Relaxed structures: P21/c Ba3P14(010) on Fm-3m NaF(100)

1 cell of Ba3P14(010) on 6 of NaF(100), with [100] along [011]; the film is strained by −1.6% and −3.5% in the plane and +2.5% along its normal. The learned potential PET-MAD placed the film on the substrate, for up to three pairs of terminations. DFT then relaxed up to 6 Å on each side of the interface, with the rest of the substrate held and the rest of the film rigid, and the same atoms of each slab alone.

The interface (9 Ba, 48 F, 48 Na and 42 P atoms), relaxed in r2SCAN+rVV10:
147
Lattice="6.4288 0 0 0 9.6432 0 0 0 53.76" pbc="T T F"
F 0.002 3.213 7.436
F 3.216 3.213 7.436
F 0.002 6.427 7.436
F 3.216 6.427 7.436
F 0.002 9.641 7.436
F 3.216 9.641 7.436
Na 1.608 1.605 7.473
Na 4.822 1.605 7.473
Na 1.608 4.819 7.473
Na 4.822 4.819 7.473
Na 1.608 8.033 7.473
Na 4.822 8.033 7.473
Na 0.006 0.003 9.747
Na 3.22 0.003 9.747
Na 0.006 3.217 9.747
Na 3.22 3.217 9.747
Na 0.006 6.432 9.747
Na 3.22 6.432 9.747
F 1.615 1.611 9.753
F 4.829 1.611 9.753
F 1.615 4.825 9.753
F 4.829 4.825 9.753
F 1.615 8.04 9.753
F 4.829 8.04 9.753
F 0 0 12.041
F 3.214 0 12.041
Na 1.607 1.607 12.041
Na 4.822 1.607 12.041
F 0 3.214 12.041
F 3.214 3.214 12.041
Na 1.607 4.822 12.041
Na 4.822 4.822 12.041
F 0 6.429 12.041
F 3.214 6.429 12.041
Na 1.607 8.036 12.041
Na 4.822 8.036 12.041
Na 0 0 14.314
Na 3.214 0 14.314
F 1.607 1.607 14.314
F 4.822 1.607 14.314
Na 0 3.214 14.314
Na 3.214 3.214 14.314
F 1.607 4.822 14.314
F 4.822 4.822 14.314
Na 0 6.429 14.314
Na 3.214 6.429 14.314
F 1.607 8.036 14.314
F 4.822 8.036 14.314
F 0 0 16.587
F 3.214 0 16.587
Na 1.607 1.607 16.587
Na 4.822 1.607 16.587
F 0 3.214 16.587
F 3.214 3.214 16.587
Na 1.607 4.822 16.587
Na 4.822 4.822 16.587
F 0 6.429 16.587
F 3.214 6.429 16.587
Na 1.607 8.036 16.587
Na 4.822 8.036 16.587
F 4.819 1.614 18.849
Na 0.002 0.001 18.878
Na 3.204 0.006 18.877
F 1.6 1.614 18.898
Na 0.002 3.22 18.896
Na 3.203 3.218 18.895
F 1.602 4.808 18.887
F 4.818 4.806 18.878
Na 3.209 6.421 18.877
Na 6.425 6.422 18.882
F 1.604 8.044 18.862
F 4.817 8.046 18.861
Na 4.819 1.615 21.064
F 3.204 6.414 21.126
F 6.423 6.421 21.138
Na 1.608 8.031 21.136
Na 4.805 8.021 21.134
F 6.398 0.044 21.187
F 3.226 0.063 21.179
Na 1.587 1.618 21.236
F 3.227 3.167 21.237
Na 1.6 4.817 21.218
Na 4.81 4.829 21.187
F 6.393 3.179 21.25
F 1.646 8.044 23.306
F 4.769 8.095 23.302
F 4.782 4.781 23.394
F 1.611 4.82 23.462
Na 3.208 6.446 23.528
Na 6.427 6.433 23.494
Na 0.025 9.558 23.507
Na 3.166 9.604 23.497
F 1.562 1.617 23.558
Na 3.174 3.253 23.591
Na 6.427 3.311 23.688
F 4.689 1.517 24.535
P 6.173 7.994 25.934
P 4.42 6.821 26.465
P 5.385 4.827 26.685
Ba 4.858 1.008 27.073
P 1.051 7.523 27.548
P 0.485 5.415 28.068
P 4.153 7.617 28.519
P 6.107 7.145 29.301
P 0.891 1.418 29.389
Ba 3.511 4.623 29.35
P 2.934 1.451 30.066
P 6.273 3.102 30.399
P 6.066 0.986 31.235
Ba 2.156 8.078 31.247
P 1.269 4.092 31.669
P 2.559 2.362 32.074
P 4.289 5.791 32.266
P 1.069 0.973 32.864
P 5.775 7.179 33.056
P 4.513 8.931 33.474
Ba 5.35 3.22 33.883
P 2.872 5.856 33.902
P 3.099 7.951 34.752
P 6.152 6.228 35.018
P 4.128 6.24 35.739
Ba 0.247 9.299 35.892
P 2.814 2.711 36.059
P 0.79 2.719 36.78
P 3.822 0.987 37.044
P 4.059 3.081 37.907
Ba 1.589 5.719 37.913
P 2.407 9.638 38.318
P 1.151 1.751 38.741
P 5.862 7.967 38.931
P 2.635 3.139 39.534
P 4.375 6.577 39.72
P 5.629 4.815 40.134
Ba 4.809 0.905 40.527
P 0.858 7.915 40.571
P 0.643 5.793 41.399
P 3.975 7.514 41.694
P 6.003 7.498 42.379
Ba 3.464 4.372 42.467
P 0.854 1.523 42.829
P 2.939 1.43 43.391
P 6.395 3.245 43.98
Ba 1.949 8.257 44.394
P 6.193 1.191 44.864
P 1.57 4.173 45.048
P 2.794 2.378 45.399
P 1.308 1.05 46.325

The strained slab of P21/c Ba3P14(010) alone (9 Ba and 42 P atoms), relaxed in r2SCAN+rVV10:
51
Lattice="6.4288 0 0 0 9.6432 0 0 0 34.56" pbc="T T F"
P 5.612 7.828 6.867
P 4.109 6.511 7.758
P 5.332 4.726 8.128
P 0.71 7.7 8.356
Ba 4.952 0.608 8.768
P 0.486 5.659 9.244
P 3.934 7.477 9.778
P 6.006 7.391 10.39
Ba 3.413 4.541 10.681
P 0.893 1.436 10.796
P 2.922 1.405 11.488
P 6.267 3.131 11.778
P 6.044 1.01 12.617
Ba 2.079 8.015 12.595
P 1.251 4.092 13.076
P 2.533 2.347 13.459
P 4.262 5.776 13.651
P 1.042 0.958 14.249
P 5.749 7.164 14.441
P 4.486 8.916 14.859
Ba 5.323 3.205 15.268
P 2.845 5.841 15.286
P 3.072 7.936 16.137
P 6.125 6.213 16.402
P 4.101 6.225 17.123
Ba 0.22 9.284 17.276
P 2.788 2.696 17.444
P 0.763 2.704 18.165
P 3.795 0.972 18.428
P 4.032 3.066 19.292
Ba 1.562 5.704 19.298
P 2.38 9.623 19.703
P 1.124 1.736 20.126
P 5.835 7.952 20.316
P 2.608 3.124 20.919
P 4.348 6.562 21.105
P 5.602 4.801 21.519
Ba 4.782 0.89 21.912
P 0.831 7.9 21.956
P 0.616 5.778 22.784
P 3.948 7.499 23.079
P 5.976 7.483 23.764
Ba 3.437 4.357 23.852
P 0.827 1.508 24.214
P 2.912 1.415 24.776
P 6.368 3.23 25.364
Ba 1.922 8.242 25.779
P 6.166 1.176 26.248
P 1.543 4.158 26.433
P 2.767 2.364 26.784
P 1.281 1.035 27.71
